Relaxed surfaces of NiTe (R3m)

Miller indices refer to the conventional cell with roughly a = 10.5 Å, c = 3.6 Å. A slab's termination, or an adsorbate's site, needn't be the most stable one. Unless it was free, the lattice is the bulk crystal's, which may come from another functional.

A (11-20) slab (9 Ni and 9 Te atoms), relaxed in r2SCAN:
18
Lattice="3.6228 0 0 1.2076 6.0473 0 0 0 28.3081" pbc="T T F"
Te 4.258 3.993 7.035
Ni 2.49 2.361 7.761
Te 0.725 0.966 8.788
Ni 2.398 4.525 8.919
Ni 2.411 2.288 10.245
Te 4.271 4.063 10.685
Te 1.838 1.015 12.362
Ni 1.179 5.286 12.859
Ni 3.591 1.465 14.154
Te 3.052 3.967 14.154
Ni 1.179 5.286 15.449
Te 1.838 1.015 15.946
Te 4.271 4.063 17.623
Ni 2.411 2.288 18.063
Ni 2.398 4.525 19.389
Te 0.725 0.966 19.52
Ni 2.49 2.361 20.547
Te 4.258 3.993 21.273

A (41-50) slab (18 Ni and 18 Te atoms), relaxed in r2SCAN with the first 15 atoms held:
36
Lattice="3.6228 0 0 1.2076 15.9995 0 0 0 26.1127" pbc="T T F"
Ni 1.207 3.697 11.065
Ni 2.414 7.718 11.089
Te 4.283 9.56 11.205
Ni 1.207 1.157 11.554
Te 0.66 6.05 11.88
Te 3.075 2.676 12.602
Ni 2.414 9.411 13.044
Ni 3.622 13.432 13.068
Te 1.867 15.274 13.184
Ni 2.414 6.871 13.533
Te 1.867 11.764 13.86
Te 0.66 8.39 14.582
Ni 3.622 3.146 15.048
Ni 3.622 15.125 15.024
Te 1.867 4.988 15.164
Te 2.741 14.161 7.141
Ni 4.549 12.382 7.286
Te 2.742 10.708 7.801
Te 2.693 7.233 8.632
Te 2.938 3.786 9.02
Ni 4.602 13.983 9.099
Ni 1.159 1.991 9.271
Ni 0.908 5.729 9.42
Ni 0.973 11.442 9.569
Te 3.034 0.347 9.822
Te 2.896 12.962 10.617
Ni 3.551 12.621 15.518
Te 1.99 1.424 15.978
Ni 2.516 7.113 16.387
Te 1.713 14.112 16.6
Ni 1.235 9.165 16.873
Ni 3.749 4.871 17.016
Te 3.114 10.806 17.25
Ni 3.778 2.416 17.407
Te 0.647 7.101 18.131
Te 1.961 3.697 18.622

A (10-10) slab (15 Ni and 15 Te atoms), relaxed in r2SCAN with the first 14 atoms held:
30
Lattice="3.6228 0 0 0 10.4742 0 0 0 29.9116" pbc="T T F"
Ni 1.207 1.294 12.394
Ni 1.207 9.181 12.394
Ni 2.414 5.237 13.177
Te 0.66 3.45 13.639
Te 0.66 7.024 13.639
Te 3.075 0 13.711
Ni 2.414 3.944 15.418
Ni 2.414 6.531 15.418
Ni 3.622 0 16.201
Te 1.867 1.787 16.663
Te 0.66 5.237 16.734
Te 1.867 8.687 16.663
Ni 3.622 1.294 18.441
Ni 3.622 9.181 18.441
Ni 3.436 5.237 7.296
Te 1.629 3.473 7.473
Te 1.629 7.001 7.473
Ni 3.488 3.947 9.372
Ni 3.488 6.527 9.372
Ni 1.327 0 10.281
Te 3.15 1.737 10.505
Te 3.15 8.737 10.505
Te 1.776 5.237 10.673
Ni 1.366 5.237 19.202
Te 1.777 0 19.79
Te 3.305 3.374 19.785
Te 3.305 7.1 19.785
Ni 1.487 4.032 21.382
Ni 1.487 6.443 21.382
Te 3.31 5.237 22.788

A (12-32) slab (21 Ni and 21 Te atoms), relaxed in r2SCAN with the first 15 atoms held:
42
Lattice="6.5117 0 0 -1.3437 11.0012 0 0 0 25.4524" pbc="T T F"
Te 0.834 9.393 10.842
Ni 3.131 0.741 11.106
Ni 5.212 2.227 11.501
Te 1.216 2.354 11.897
Te 0.834 5.99 11.935
Ni 5.043 9.219 11.916
Te 4.09 4.407 12.443
Ni 5.043 6.756 12.707
Ni 0.612 8.242 13.103
Te 4.09 1.004 13.536
Ni 1.787 4.233 13.518
Te 3.128 8.369 13.498
Te -0.51 10.422 14.045
Ni 1.787 1.77 14.309
Ni 3.868 3.256 14.704
Te 5.111 9.919 7.365
Te 1.856 8.516 7.594
Ni 2.954 10.632 8.317
Ni -0.032 1.063 8.571
Te 2.447 1.354 8.624
Te 2.039 4.915 8.748
Ni -0.251 8.287 8.839
Te 5.415 3.36 9.144
Ni -0.143 5.636 9.632
Ni 1.889 7.204 9.798
Te 4.442 7.24 10.185
Ni 3.1 3.195 10.289
Te 4.062 10.977 10.513
Te -0.169 3.282 14.938
Te -0.466 7.037 15.173
Ni 3.847 10.126 15.183
Ni 3.726 7.701 15.817
Te 2.938 5.359 15.962
Ni -0.282 9.292 16.252
Ni 0.503 5.07 16.423
Te 2.885 2.04 16.825
Ni 4.71 3.815 16.924
Ni 2.237 10.731 16.882
Ni 0.424 2.439 17.127
Te 6.055 0.054 17.347
Te 1.852 8.45 17.353
Te -0.176 4.284 18.648

A (02-21) slab (45 Ni and 45 Te atoms), relaxed in r2SCAN with the first 30 atoms held:
90
Lattice="10.4742 0 0 -5.2371 11.6094 0 0 0 27.564" pbc="T T F"
Ni 5.237 3.66 11.942
Ni 0 7.53 11.942
Ni 5.237 11.399 11.942
Te 0 3.664 12.791
Te 5.237 7.534 12.791
Te 0 11.404 12.791
Ni 1.294 1.541 13.34
Ni 9.181 1.541 13.34
Ni 3.944 5.41 13.34
Ni 6.531 5.41 13.34
Ni -1.294 9.28 13.34
Ni 1.294 9.28 13.34
Te 3.45 2.855 13.69
Te 7.024 2.855 13.69
Te -1.787 6.725 13.69
Te 1.787 6.725 13.69
Te -3.45 10.594 13.69
Te 3.45 10.594 13.69
Ni 5.237 1.399 14.773
Ni 0 5.269 14.773
Ni 5.237 9.139 14.773
Te 0 1.403 15.622
Te 5.237 5.273 15.622
Te 0 9.143 15.622
Ni 3.944 3.149 16.171
Ni 6.531 3.149 16.171
Ni -1.294 7.019 16.171
Ni 1.294 7.019 16.171
Ni -3.944 10.889 16.171
Ni 3.944 10.889 16.171
Te -0.009 0.186 7.346
Te 5.234 4.055 7.343
Te 0 7.928 7.343
Te 1.794 3.456 7.9
Te 8.674 3.455 7.894
Te 3.437 7.321 7.893
Te 7.037 7.326 7.902
Te -1.801 11.193 7.901
Te 1.797 11.193 7.89
Ni 3.92 2.117 8.046
Ni 6.549 2.116 8.039
Ni -1.313 5.986 8.041
Ni 1.31 5.987 8.039
Ni -3.927 9.857 8.042
Ni 3.923 9.852 8.051
Ni -0.003 2.034 9.066
Ni 5.237 5.904 9.061
Ni -0.001 9.773 9.065
Te 5.241 1.97 10.131
Te -0.001 5.839 10.131
Te 5.24 9.709 10.137
Ni -1.339 3.771 10.443
Ni 1.339 3.769 10.442
Ni 3.898 7.64 10.436
Ni 6.575 7.638 10.449
Ni -1.335 11.51 10.442
Ni 1.338 11.51 10.438
Te 1.765 1.239 10.836
Te 8.713 1.236 10.836
Te 3.478 5.108 10.833
Te 6.995 5.101 10.829
Te -1.758 8.976 10.831
Te 1.763 8.979 10.833
Te 6.97 0.537 16.462
Te 1.753 4.481 16.543
Te -3.5 8.329 16.474
Te 3.45 8.349 16.477
Te -1.761 4.47 16.591
Te 3.47 0.534 16.69
Ni 5.187 7.046 17.688
Ni 0.058 10.706 17.807
Ni 2.734 2.392 18.213
Ni 0.053 3.849 18.283
Ni 1.582 8.435 18.364
Te 5.134 3.089 18.482
Te -4.885 11.069 18.53
Ni 1.777 5.832 18.645
Te -0.462 6.973 18.576
Ni 3.904 9.313 18.728
Ni 6.865 1.293 18.759
Ni -3.912 8.814 18.893
Ni -1.955 4.995 19.043
Ni 4.275 5.309 19.208
Ni 0.607 1.744 19.298
Te -1.585 9.548 19.483
Te 6.545 6.317 19.688
Te 1.871 10.596 19.661
Te 8.776 2.6 19.792
Te 1.907 3.748 20.118
Te 3.184 7.325 20.056
